Relaxed structures: NaBaIn2GaP4

A uniaxial stress strained NaBaIn2GaP4 along [001]. Positive strain is tensile. The atoms and the rest of the lattice relaxed, so that the only stress is the imposed one.

NaBaIn2GaP4 (P-42m), -1.5% uniaxial strain along [001], relaxed in PBE (VASP):
{"group": "P-42m", "cell": {"a": 6.535, "c": 5.998}, "sites": [["Ba", "1a", 0, 0, 0], ["Ga", "1d", 0.5, 0.5, 0], ["In", "2f", 0, 0.5, 0.5], ["Na", "1b", 0.5, 0.5, 0.5], ["P", "4n", 0.2766, 0.2766, 0.7548]]}

NaBaIn2GaP4 (P-42m), -3% uniaxial strain along [001], relaxed in PBE (VASP):
{"group": "P-42m", "cell": {"a": 6.566, "c": 5.907}, "sites": [["Ba", "1a", 0, 0, 0], ["Ga", "1d", 0.5, 0.5, 0], ["In", "2f", 0, 0.5, 0.5], ["Na", "1b", 0.5, 0.5, 0.5], ["P", "4n", 0.2768, 0.2768, 0.7561]]}

NaBaIn2GaP4 (P-42m), -4.5% uniaxial strain along [001], relaxed in PBE (VASP):
{"group": "P-42m", "cell": {"a": 6.598, "c": 5.816}, "sites": [["Ba", "1a", 0, 0, 0], ["Ga", "1d", 0.5, 0.5, 0], ["In", "2f", 0, 0.5, 0.5], ["Na", "1b", 0.5, 0.5, 0.5], ["P", "4n", 0.277, 0.277, 0.7574]]}

NaBaIn2GaP4 (P-42m), -4.5% uniaxial strain along [001], other dimensions held, relaxed in PBE (VASP):
{"group": "P-42m", "cell": {"a": 6.504, "c": 5.816}, "sites": [["Ba", "1a", 0, 0, 0], ["Ga", "1d", 0.5, 0.5, 0], ["In", "2f", 0, 0.5, 0.5], ["Na", "1b", 0.5, 0.5, 0.5], ["P", "4n", 0.2766, 0.2766, 0.7566]]}
